Relaxed point defects in OZn2N2C (P-4m2)

Each is one defect in a periodic cell, named by the atoms that it adds and removes. Nearby atoms may have rearranged, and its site needn't be the most stable one. Unless it was free, the lattice is the bulk crystal's, which may come from another functional.

Zn in place of one O atom (C10N20O9Zn21, charge +3, atomic moments summing to 0.5 μB), loosely relaxed in r2SCAN:
60
Lattice="3.2967 6.5934 -6.867 3.2967 6.5934 6.867 6.5934 -3.2967 -6.867" pbc="T T T"
C 8.263 1.681 -10.296
C 8.208 4.946 -10.317
N 8.249 1.71 -9.095
N 8.218 4.961 -9.115
Zn 8.219 0.047 -7.961
Zn 8.364 6.595 -7.961
Zn 8.227 3.342 -7.925
O 6.549 0.218 -6.92
O 6.58 3.435 -6.889
O 9.974 6.504 -6.886
O 6.694 6.645 -6.868
Zn 6.534 1.872 -5.761
Zn 9.935 4.865 -5.759
Zn 11.887 9.879 -5.767
Zn 6.637 5.037 -5.732
Zn 9.798 8.015 -5.721
Zn 6.575 8.278 -5.734
Zn 6.632 -0.997 -5.514
Zn 3.442 4.353 -5.493
N 4.899 -1.639 -4.705
N 8.174 1.617 -4.694
N 8.3 4.973 -4.675
N 4.913 8.246 -4.676
N 8.214 8.231 -4.664
N 11.573 8.213 -4.684
N 4.924 1.657 -4.633
N 5.016 4.945 -4.598
C 8.207 1.592 -3.475
C 8.28 4.968 -3.458
C 4.958 1.65 -3.408
C 5.017 4.908 -3.367
C 4.93 8.201 -3.444
C 8.231 8.256 -3.439
N 4.997 1.636 -2.183
N 8.235 1.569 -2.245
N 1.635 1.722 -2.2
N 8.241 4.966 -2.226
N 4.951 8.173 -2.229
N 8.246 8.274 -2.219
N 8.198 11.588 -2.184
N 5.018 4.883 -2.149
Zn 2.081 0.055 -1.351
Zn 7.904 3.268 -1.425
Zn 8.198 6.621 -1.165
Zn 8.27 9.91 -1.158
Zn 4.88 3.249 -1.067
Zn 4.914 6.561 -1.119
Zn 5.009 9.827 -1.144
O 3.263 3.298 -0.004
O 6.576 6.537 -0.034
O 3.282 6.554 -0.018
O 6.634 9.737 -0.032
O 6.678 3.234 0.116
Zn 3.232 4.929 1.104
Zn 6.415 5.007 1.111
Zn 6.6 8.094 1.113
N 4.846 4.927 2.236
N 4.969 8.247 2.217
C 4.947 8.284 3.436
C 4.871 4.967 3.454

Zn in place of one O atom (C10N20O9Zn21, charge -1, atomic moments summing to 0.6 μB), loosely relaxed in r2SCAN:
60
Lattice="3.2967 6.5934 -6.867 3.2967 6.5934 6.867 6.5934 -3.2967 -6.867" pbc="T T T"
C 8.367 1.64 -10.403
C 8.19 5.08 -10.126
N 8.258 1.581 -9.18
N 8.341 4.945 -8.918
Zn 8.074 -0.055 -8.003
Zn 8.296 3.206 -8.011
Zn 8.376 6.617 -7.87
Zn 5.029 6.3 -7.808
O 6.513 0.314 -6.875
O 6.633 3.396 -6.946
O 10.015 6.582 -6.791
O 6.722 6.663 -6.83
Zn 3.656 4.829 -5.929
Zn 10.014 4.897 -5.752
Zn 6.658 5 -5.806
Zn 6.551 1.892 -5.74
Zn 9.985 8.247 -5.727
Zn 6.546 8.26 -5.701
Zn 6.523 -1.136 -5.531
N 8.338 4.97 -4.766
N 11.75 8.294 -4.763
N 8.208 1.791 -4.679
N 8.278 8.206 -4.676
N 4.959 1.705 -4.605
N 5.138 4.817 -4.553
N 4.799 -1.344 -4.465
N 4.961 8.519 -4.526
C 8.123 4.992 -3.565
C 8.124 1.635 -3.469
C 8.262 8.179 -3.451
C 4.909 1.655 -3.384
C 4.98 4.869 -3.348
C 4.982 8.344 -3.313
N 7.843 4.998 -2.375
N 8.002 1.543 -2.255
N 8.398 11.423 -2.308
N 4.838 1.616 -2.164
N 8.243 8.151 -2.229
N 1.491 1.472 -2.077
N 4.781 4.907 -2.139
N 4.991 8.216 -2.099
Zn 7.696 3.307 -1.298
Zn 8.281 9.808 -1.166
Zn 4.638 3.257 -1.083
Zn 4.953 6.546 -1.075
Zn 8.203 6.49 -1.094
Zn 5.052 9.912 -1.034
O 6.244 3.221 0.024
O 3.07 3.289 0.038
Zn 9.565 3.605 0.025
O 6.575 6.53 0.03
O 3.307 6.562 0.011
O 6.688 9.687 0.017
Zn 3.247 4.932 1.113
Zn 6.652 4.852 1.085
Zn 6.603 8.111 1.188
N 4.919 4.891 2.122
N 4.984 8.142 2.343
C 4.992 4.863 3.342
C 4.89 8.095 3.565

Zn in place of one O atom (C10N20O9Zn21, charge -3, atomic moments summing to 0.6 μB), loosely relaxed in r2SCAN:
60
Lattice="3.2967 6.5934 -6.867 3.2967 6.5934 6.867 6.5934 -3.2967 -6.867" pbc="T T T"
C 8.015 1.291 -10.03
C 8.146 5.352 -10.005
N 8.323 1.633 -8.88
N 8.292 5.034 -8.826
Zn 8.357 3.316 -7.957
Zn 8.166 -0.066 -7.861
Zn 8.214 6.729 -7.793
O 6.6 3.413 -6.969
O 9.962 6.636 -6.867
O 6.466 6.718 -6.894
O 6.508 0.229 -6.849
Zn 12.518 9.836 -6.177
Zn 6.535 5.062 -5.911
Zn 6.601 1.88 -5.793
Zn 10.049 5.016 -5.769
Zn 10.182 8.356 -5.79
Zn 3.342 4.442 -5.673
Zn 6.482 8.266 -5.728
Zn 6.389 -1.224 -5.507
N 8.272 5.028 -4.894
N 8.312 1.808 -4.785
N 8.23 8.266 -4.787
N 5.01 1.87 -4.64
N 5.111 4.769 -4.599
N 4.914 8.567 -4.545
N 4.734 -0.867 -4.286
N 11.061 7.444 -4.257
C 8.176 5.046 -3.675
C 8.222 1.619 -3.574
C 8.26 8.24 -3.568
C 4.931 1.745 -3.425
C 5.006 4.888 -3.393
C 4.969 8.371 -3.338
N 8.055 5.03 -2.459
N 8.118 1.512 -2.364
N 8.32 8.222 -2.338
N 8.248 11.528 -2.312
N 1.565 1.652 -2.189
N 4.807 1.654 -2.216
N 4.825 4.969 -2.184
N 5.01 8.226 -2.125
Zn 8.162 3.325 -1.387
Zn 8.271 6.57 -1.215
Zn 8.271 9.864 -1.216
Zn 4.768 3.309 -1.121
Zn 5.039 6.561 -1.073
Zn 1.095 -0.04 -1.018
Zn 5.039 9.934 -1.035
O 6.441 3.199 -0.233
O 6.698 6.402 -0.043
O 3.406 6.624 0.032
O 6.704 9.497 -0.032
O 3.217 3.316 0.054
Zn 6.981 4.674 1.06
Zn 3.443 4.975 1.104
Zn 6.701 7.904 1.182
N 5.135 4.795 2.11
N 5.035 7.922 2.256
C 5.043 4.866 3.334
C 4.963 8.117 3.471

Zn in place of one N atom (C10N19O10Zn21, charge +3), loosely relaxed in r2SCAN:
60
Lattice="3.2967 6.5934 -6.867 3.2967 6.5934 6.867 6.5934 -3.2967 -6.867" pbc="T T T"
C 8.267 1.672 -10.29
C 8.184 4.982 -10.233
N 8.256 1.691 -9.071
N 8.191 4.986 -9.01
Zn 8.225 0.041 -8.011
Zn 8.238 3.305 -7.973
Zn 8.273 6.622 -7.963
O 6.572 0.062 -6.893
O 6.595 3.269 -6.858
O 9.886 3.355 -6.865
O 9.889 6.58 -6.865
O 3.458 6.644 -6.663
O 6.434 6.687 -6.659
Zn 6.157 -1.498 -5.954
Zn 6.973 8.469 -5.978
Zn 6.58 1.659 -5.708
Zn 3.248 4.715 -5.747
Zn 6.72 4.803 -5.727
Zn 9.916 4.97 -5.704
Zn 9.959 8.217 -5.733
Zn 4.938 6.92 -5.288
N 4.967 5.014 -4.671
N 8.293 8.224 -4.656
N 4.859 -1.641 -4.588
N 8.224 1.53 -4.621
N 4.946 1.68 -4.602
N 8.284 4.916 -4.591
N 11.573 8.239 -4.649
C 4.921 8.015 -3.639
C 8.254 1.569 -3.399
C 4.923 1.665 -3.379
C 8.296 4.897 -3.368
C 4.978 4.969 -3.424
C 8.231 8.239 -3.434
N 4.915 8.218 -2.48
N 8.284 1.582 -2.171
N 1.66 1.691 -2.201
N 4.901 1.67 -2.15
N 5.003 4.977 -2.22
N 8.182 8.243 -2.216
N 8.233 11.531 -2.181
N 8.314 4.893 -2.14
Zn 1.649 0.024 -1.231
Zn 8.191 6.605 -1.166
Zn 8.217 3.229 -1.118
Zn 5.016 3.335 -1.124
Zn 4.936 9.847 -1.082
Zn 8.262 9.877 -1.118
Zn 4.931 6.555 -1.004
O 3.308 3.435 -0.054
O 6.625 3.283 0.025
O 6.588 6.553 0
O 6.588 9.778 -0.034
Zn 3.253 5.038 1.146
Zn 6.62 8.164 1.149
Zn 6.507 4.911 1.153
N 4.886 4.933 2.237
N 4.973 8.256 2.217
C 4.966 8.272 3.438
C 4.911 4.937 3.458

Zn in place of one N atom (C10N19O10Zn21, charge -1), loosely relaxed in r2SCAN:
60
Lattice="3.2967 6.5934 -6.867 3.2967 6.5934 6.867 6.5934 -3.2967 -6.867" pbc="T T T"
C 8.452 4.907 -10.434
C 7.999 1.659 -10.296
N 8.44 4.891 -9.209
N 8.169 1.668 -9.082
Zn 8.367 6.56 -8.173
Zn 8.292 3.324 -8.006
Zn 11.552 6.757 -7.918
O 6.757 6.671 -7.189
O 6.617 0.055 -6.913
O 6.665 3.401 -6.887
O 9.894 6.629 -6.89
Zn 6.259 8.192 -5.898
Zn 6.986 -1.62 -5.801
Zn 6.694 1.714 -5.845
Zn 2.973 4.973 -5.772
Zn 9.972 4.985 -5.78
Zn 6.648 5.125 -5.79
Zn 9.578 8.223 -5.747
N 5.192 -1.653 -4.791
N 8.32 1.59 -4.7
N 5.053 1.747 -4.749
N 8.385 4.948 -4.663
N 7.914 8.331 -4.676
Zn 5.191 6.51 -4.603
N 11.17 8.241 -4.642
N 4.038 4.787 -4.173
C 8.293 1.648 -3.477
C 5.079 1.719 -3.526
C 8.047 8.332 -3.458
C 8.33 4.964 -3.445
C 4.375 4.782 -3.019
C 4.97 7.596 -2.969
N 1.622 1.65 -2.254
N 5.117 1.668 -2.307
N 8.262 1.702 -2.257
N 8.254 11.551 -2.288
N 8.201 4.989 -2.221
N 8.185 8.325 -2.238
N 4.997 8.42 -2.123
N 4.865 4.844 -1.89
Zn 8.3 6.65 -1.164
Zn 1.662 -0.017 -1.103
Zn 1.665 3.3 -1.147
Zn 8.213 3.347 -1.142
Zn 8.291 9.972 -1.088
Zn 4.971 3.129 -1.006
Zn 5.03 6.5 -0.914
O 9.843 3.229 -0.066
O 3.283 3.285 -0.017
O 6.621 3.265 0.038
O 3.318 6.623 0.019
O 6.7 6.632 0.029
O 6.611 9.952 -0.005
Zn 3.378 4.917 1.076
Zn 6.768 4.937 1.096
Zn 6.683 8.307 1.093
N 5.069 4.977 2.132
N 5.04 8.274 2.168
C 5.018 4.964 3.36
C 4.988 8.26 3.394

Zn in place of one N atom (C10N19O10Zn21, charge -3), loosely relaxed in r2SCAN:
60
Lattice="3.2967 6.5934 -6.867 3.2967 6.5934 6.867 6.5934 -3.2967 -6.867" pbc="T T T"
C 8.19 4.903 -10.414
C 8.187 1.59 -10.281
N 8.32 4.847 -9.194
N 8.208 1.61 -9.052
Zn 8.309 6.475 -8.072
Zn 8.178 3.291 -8.002
Zn 8.162 -0.032 -7.916
Zn 11.614 6.833 -7.881
O 6.674 6.574 -7.111
O 6.505 0.113 -6.866
O 9.871 3.282 -6.929
O 9.91 6.665 -6.899
O 6.589 3.42 -6.849
Zn 9.93 4.956 -5.883
Zn 6.709 -1.633 -5.783
Zn 6.503 1.8 -5.729
Zn 6.397 8.082 -5.674
Zn 9.877 8.272 -5.747
Zn 3.437 5.243 -5.644
Zn 6.375 5.158 -5.562
N 4.835 -1.619 -4.761
N 4.828 1.449 -4.713
N 8.218 1.613 -4.725
N 8.382 5.186 -4.749
N 8.245 8.452 -4.658
Zn 4.824 6.792 -4.567
N 11.5 8.17 -4.634
N 6.098 3.811 -3.981
C 4.87 1.519 -3.493
C 8.196 1.661 -3.503
C 8.346 5.159 -3.534
C 8.241 8.441 -3.44
C 5.532 4.297 -3.043
C 4.867 7.749 -2.967
N 4.936 1.543 -2.273
N 1.63 1.707 -2.287
N 8.165 1.724 -2.285
N 8.231 5.143 -2.309
N 8.223 11.617 -2.304
N 8.202 8.423 -2.209
N 4.897 4.728 -2.05
N 4.965 8.485 -2.013
Zn 8.1 3.448 -1.292
Zn 4.91 6.457 -1.208
Zn 8.22 6.736 -1.161
Zn 1.62 0.066 -1.085
Zn 8.253 10.06 -1.067
Zn 4.81 3.065 -1.007
O 9.725 3.375 -0.287
O 6.542 6.656 -0.088
O 6.552 3.281 -0.037
O 3.207 3.213 0.062
O 6.639 10.071 0.09
Zn 3.255 4.913 1.038
Zn 6.543 4.987 0.983
Zn 6.561 8.315 1.008
N 4.903 5.034 2.116
N 4.947 8.24 2.135
C 4.915 5.02 3.343
C 4.938 8.282 3.361

Zn in place of one N atom (C10N19O10Zn21, charge -2, atomic moments summing to 0.5 μB), loosely relaxed in r2SCAN:
60
Lattice="3.2967 6.5934 -6.867 3.2967 6.5934 6.867 6.5934 -3.2967 -6.867" pbc="T T T"
C 8.299 4.925 -10.403
C 8.179 1.649 -10.342
N 8.335 4.899 -9.175
N 8.184 1.664 -9.115
Zn 8.178 0.033 -7.99
Zn 8.196 3.307 -8.011
Zn 8.255 6.506 -8.014
Zn 11.589 6.806 -7.866
O 6.627 6.572 -6.999
O 6.532 0.133 -6.903
O 9.865 3.296 -6.904
O 6.58 3.377 -6.873
O 9.892 6.661 -6.893
Zn 6.795 -1.576 -5.857
Zn 9.916 4.973 -5.852
Zn 9.811 8.278 -5.751
Zn 6.517 1.77 -5.712
Zn 3.432 5.165 -5.7
Zn 6.252 8.213 -5.748
Zn 6.378 5.03 -5.629
N 5.001 -1.635 -4.759
N 8.339 5.184 -4.751
N 4.849 1.431 -4.677
N 8.229 1.613 -4.699
N 11.489 8.23 -4.698
N 8.106 8.389 -4.718
Zn 4.792 6.717 -4.565
N 6.069 3.835 -3.988
C 4.874 1.518 -3.457
C 8.21 1.659 -3.475
C 8.313 5.146 -3.534
C 8.143 8.392 -3.495
C 5.497 4.336 -3.059
C 4.901 7.713 -2.961
N 1.642 1.706 -2.271
N 8.19 1.713 -2.256
N 8.231 5.118 -2.307
N 8.164 8.388 -2.265
N 8.25 11.61 -2.284
N 4.915 1.562 -2.235
N 4.84 4.772 -2.086
N 4.996 8.434 -2.007
Zn 8.111 3.438 -1.263
Zn 8.229 6.723 -1.174
Zn 1.611 0.058 -1.096
Zn 4.928 6.43 -1.113
Zn 8.245 10.008 -1.11
Zn 4.824 3.118 -1.009
O 9.738 3.393 -0.235
O 6.579 6.636 -0.055
O 3.197 3.288 0.027
O 6.549 3.303 -0.026
O 6.642 10.026 0.071
Zn 6.642 4.974 1.042
Zn 6.579 8.295 1.044
Zn 3.282 4.943 1.084
N 4.965 5.015 2.133
N 4.944 8.256 2.148
C 4.958 5.012 3.361
C 4.941 8.285 3.374

C in place of one O atom (C11N20O9Zn20, charge +2), loosely relaxed in r2SCAN:
60
Lattice="3.2967 6.5934 -6.867 3.2967 6.5934 6.867 6.5934 -3.2967 -6.867" pbc="T T T"
C 8.301 1.648 -10.373
C 8.262 4.971 -10.333
N 8.28 1.654 -9.148
N 8.27 4.944 -9.108
Zn 8.226 0.035 -7.987
Zn 8.246 3.291 -8.004
Zn 8.3 6.582 -7.985
O 6.581 0.132 -6.891
O 6.627 3.32 -6.871
O 9.919 6.573 -6.86
C 3.297 6.592 -6.848
O 6.679 6.59 -6.838
Zn 6.54 -1.539 -5.887
Zn 3.347 4.835 -5.884
Zn 9.903 4.935 -5.751
Zn 9.882 8.226 -5.766
Zn 6.597 8.26 -5.768
Zn 6.601 1.717 -5.724
Zn 6.632 4.942 -5.739
N 4.94 -1.578 -4.691
N 4.946 4.878 -4.69
N 8.24 8.242 -4.674
N 11.585 8.22 -4.736
N 4.894 8.27 -4.737
N 4.946 1.652 -4.642
N 8.251 1.688 -4.593
N 8.268 4.95 -4.622
C 4.925 4.919 -3.465
C 4.884 8.243 -3.508
C 4.946 1.65 -3.418
C 8.253 1.694 -3.37
C 8.245 4.939 -3.399
C 8.241 8.242 -3.45
N 4.907 8.236 -2.282
N 4.946 1.648 -2.191
N 4.92 4.946 -2.239
N 8.203 4.943 -2.172
N 8.242 8.243 -2.225
N 8.287 11.544 -2.169
N 1.668 1.62 -2.14
N 8.224 1.676 -2.139
Zn 4.89 3.307 -1.118
Zn 4.94 6.597 -1.136
Zn 8.212 6.624 -1.104
Zn 4.96 9.853 -1.118
Zn 8.274 9.86 -1.103
Zn 1.762 -0.033 -1.025
Zn 8.129 3.331 -1.026
O 3.27 3.32 0.002
O 6.512 3.301 0.027
O 3.296 6.591 -0.008
O 6.562 6.57 -0.007
O 6.607 9.761 -0.025
Zn 6.552 4.946 1.126
Zn 3.285 4.95 1.116
Zn 6.587 8.172 1.143
N 4.918 4.941 2.247
N 4.938 8.203 2.273
C 4.944 4.954 3.47
C 4.936 8.198 3.496

C in place of one O atom (C11N20O9Zn20, charge -2), loosely relaxed in r2SCAN:
60
Lattice="3.2967 6.5934 -6.867 3.2967 6.5934 6.867 6.5934 -3.2967 -6.867" pbc="T T T"
C 8.208 1.572 -10.229
C 8.238 5.006 -10.242
N 8.227 1.629 -9.002
N 8.311 4.955 -9.016
Zn 8.237 3.297 -7.961
Zn 8.187 -0.054 -7.938
Zn 8.287 6.611 -7.944
O 6.556 0.069 -6.863
O 6.574 3.332 -6.881
O 6.659 6.628 -6.869
O 9.941 6.618 -6.849
Zn 6.593 -1.723 -5.782
Zn 6.571 1.687 -5.786
Zn 3.295 5.02 -5.778
Zn 6.532 4.993 -5.799
Zn 9.892 4.953 -5.771
Zn 6.552 8.225 -5.743
Zn 9.929 8.263 -5.743
N 4.948 1.648 -4.65
N 8.23 1.719 -4.716
N 8.22 4.957 -4.74
N 8.241 8.24 -4.662
N 4.909 -1.523 -4.591
N 4.983 4.816 -4.59
N 11.509 8.086 -4.578
N 4.968 8.398 -4.578
C 8.175 1.644 -3.491
C 8.162 4.976 -3.513
C 4.946 1.649 -3.428
C 4.95 4.884 -3.375
C 8.241 8.242 -3.437
C 4.975 8.319 -3.362
N 8.106 1.611 -2.275
N 1.782 1.689 -2.277
N 8.083 4.973 -2.296
N 8.401 11.515 -2.296
N 4.944 1.649 -2.204
N 8.242 8.243 -2.212
N 4.878 4.938 -2.149
N 4.959 8.26 -2.135
Zn 1.577 0 -1.096
Zn 4.899 3.28 -1.081
Zn 8.309 3.3 -1.096
Zn 4.95 6.594 -1.095
Zn 8.259 6.555 -1.129
Zn 5.002 9.948 -1.075
Zn 8.227 9.931 -1.126
O 3.253 3.275 0.015
O 6.522 3.26 -0.011
C 9.888 3.298 -0.019
O 3.299 6.592 0.006
O 6.615 6.554 -0.019
O 6.63 9.823 0.008
Zn 3.296 4.936 1.097
Zn 6.658 4.891 1.067
Zn 6.621 8.2 1.082
N 4.967 4.931 2.127
N 4.96 8.173 2.149
C 5.026 4.916 3.354
C 5.013 8.248 3.375

C in place of one O atom (C11N20O9Zn20, charge +3, atomic moments summing to 0.7 μB), loosely relaxed in r2SCAN:
60
Lattice="3.2967 6.5934 -6.867 3.2967 6.5934 6.867 6.5934 -3.2967 -6.867" pbc="T T T"
C 8.271 4.81 -10.518
C 8.238 1.678 -10.35
N 8.271 5.006 -9.354
N 8.211 1.804 -9.139
Zn 8.238 0.144 -8.096
Zn 8.427 6.592 -7.966
Zn 8.217 3.306 -7.914
O 6.606 0.285 -6.939
O 9.837 3.277 -6.853
O 6.61 3.446 -6.856
O 9.975 6.484 -6.868
O 6.768 6.637 -6.867
C 5.535 -2.4 -5.897
Zn 7.089 -1.106 -5.82
Zn 9.891 8.112 -5.756
Zn 6.577 1.882 -5.69
Zn 9.878 4.884 -5.701
Zn 6.656 5.051 -5.686
Zn 6.747 8.293 -5.744
Zn 3.361 4.36 -5.478
N 4.782 -2.154 -4.886
N 4.912 1.47 -4.702
N 4.975 4.967 -4.665
N 11.561 8.125 -4.702
N 8.273 4.955 -4.577
N 8.319 8.221 -4.614
N 5.105 8.251 -4.625
N 8.146 1.674 -4.505
C 4.888 1.52 -3.479
C 4.943 4.935 -3.432
C 8.273 4.937 -3.355
C 4.996 8.228 -3.401
C 8.269 8.24 -3.393
C 8.229 1.71 -3.283
N 4.854 1.55 -2.256
N 1.622 1.734 -2.203
N 4.896 4.898 -2.214
N 4.897 8.207 -2.189
N 8.211 8.263 -2.171
N 8.318 11.589 -2.169
N 8.322 1.714 -2.054
N 8.272 4.941 -2.127
Zn 2.203 0.094 -1.397
Zn 4.754 3.215 -1.196
Zn 4.857 6.551 -1.128
Zn 8.192 6.617 -1.116
Zn 5.02 9.865 -1.108
Zn 8.284 9.909 -1.121
Zn 8.004 3.372 -1.015
O 6.343 3.135 -0.023
O 3.182 3.318 0.012
O 6.523 6.437 -0.029
O 6.65 9.708 -0.012
Zn 6.173 4.799 0.94
Zn 6.554 8.03 1.069
Zn 3.131 4.943 1.165
N 4.959 8.193 2.216
N 4.782 4.909 2.263
C 4.936 8.266 3.43
C 4.896 4.956 3.474

C in place of one O atom (C11N20O9Zn20, charge +1, atomic moments summing to 2.1 μB), relaxed in r2SCAN:
60
Lattice="3.2967 6.5934 -6.867 3.2967 6.5934 6.867 6.5934 -3.2967 -6.867" pbc="T T T"
C 8.246 1.647 -10.308
C 8.253 4.945 -10.314
N 8.237 1.658 -9.085
N 8.269 4.941 -9.091
Zn 8.242 0.015 -7.981
Zn 8.241 3.3 -7.977
Zn 8.281 6.595 -7.992
O 6.587 0.026 -6.882
O 6.603 3.308 -6.865
O 9.888 3.296 -6.872
O 6.645 6.598 -6.855
O 9.9 6.59 -6.863
Zn 6.589 1.677 -5.76
Zn 6.62 4.946 -5.753
Zn 9.893 4.941 -5.76
Zn 9.875 8.23 -5.751
Zn 6.607 8.254 -5.752
Zn 6.592 -1.547 -5.734
Zn 3.297 4.843 -5.733
N 4.934 -1.63 -4.674
N 4.945 1.649 -4.665
N 8.239 1.655 -4.655
N 4.954 4.927 -4.674
N 8.24 8.241 -4.652
N 11.538 8.216 -4.668
N 4.943 8.272 -4.669
N 8.259 4.934 -4.64
C 4.946 1.649 -3.44
C 8.231 1.652 -3.432
C 4.934 4.947 -3.446
C 8.239 4.928 -3.418
C 4.94 8.244 -3.442
C 8.241 8.241 -3.428
N 4.947 1.649 -2.214
N 8.206 1.639 -2.205
N 1.687 1.657 -2.205
N 8.197 4.933 -2.191
N 4.922 4.951 -2.224
N 4.951 8.231 -2.219
N 8.242 8.242 -2.203
N 8.292 11.551 -2.192
Zn 1.762 0.016 -1.12
Zn 4.906 3.296 -1.126
Zn 8.129 3.28 -1.12
Zn 4.944 6.59 -1.109
Zn 8.224 6.597 -1.114
Zn 4.944 9.874 -1.113
Zn 8.262 9.887 -1.114
O 3.287 3.302 0.002
O 6.542 3.294 0.013
O 6.584 6.582 -0.002
O 6.6 9.865 -0.016
Zn 3.293 4.948 1.105
Zn 6.565 4.945 1.113
Zn 6.598 8.212 1.107
N 4.925 4.957 2.226
N 4.948 8.239 2.212
C 4.949 4.962 3.449
C 4.958 8.24 3.435
C 3.298 6.594 6.836

C in place of one O atom (C11N20O9Zn20, charge -1, atomic moments summing to 0.7 μB), loosely relaxed in r2SCAN:
60
Lattice="3.2967 6.5934 -6.867 3.2967 6.5934 6.867 6.5934 -3.2967 -6.867" pbc="T T T"
C 8.249 1.614 -10.302
C 8.266 4.979 -10.307
N 8.243 1.658 -9.075
N 8.305 4.951 -9.081
Zn 8.21 0.003 -7.981
Zn 8.25 3.305 -7.989
Zn 8.305 6.593 -7.982
O 6.566 0.126 -6.904
O 6.609 3.336 -6.876
O 9.931 6.576 -6.856
O 6.72 6.621 -6.832
Zn 6.591 -1.587 -5.887
Zn 3.301 4.884 -5.887
Zn 6.591 1.71 -5.752
Zn 6.593 4.977 -5.756
Zn 9.901 4.933 -5.747
Zn 9.905 8.224 -5.75
Zn 6.577 8.262 -5.75
N 4.944 -1.578 -4.661
N 4.946 1.648 -4.654
N 8.236 1.713 -4.654
N 4.947 4.871 -4.66
N 8.251 4.944 -4.665
N 11.553 8.146 -4.655
N 8.241 8.241 -4.661
N 4.929 8.341 -4.655
C 4.946 1.648 -3.431
C 8.205 1.671 -3.428
C 4.922 4.911 -3.44
C 8.206 4.939 -3.439
C 8.242 8.242 -3.437
C 4.939 8.277 -3.435
N 4.945 1.649 -2.207
N 8.166 1.645 -2.207
N 1.725 1.652 -2.206
N 4.882 4.941 -2.213
N 8.144 4.932 -2.219
N 4.947 8.232 -2.208
N 8.242 8.242 -2.212
N 8.338 11.555 -2.216
Zn 4.88 3.297 -1.116
Zn 4.937 6.586 -1.121
Zn 8.223 6.578 -1.123
Zn 4.977 9.888 -1.114
Zn 8.262 9.906 -1.122
Zn 1.711 0.004 -0.985
Zn 8.177 3.296 -0.988
O 3.256 3.316 0.01
O 6.466 3.272 0.033
C 9.887 3.297 -0.006
O 3.296 6.592 -0.004
O 6.579 6.553 -0.012
O 6.622 9.764 -0.036
Zn 6.594 4.914 1.112
Zn 3.288 4.956 1.121
Zn 6.597 8.177 1.115
N 4.936 4.947 2.204
N 4.952 8.179 2.214
C 4.981 4.954 3.431
C 4.982 8.22 3.441
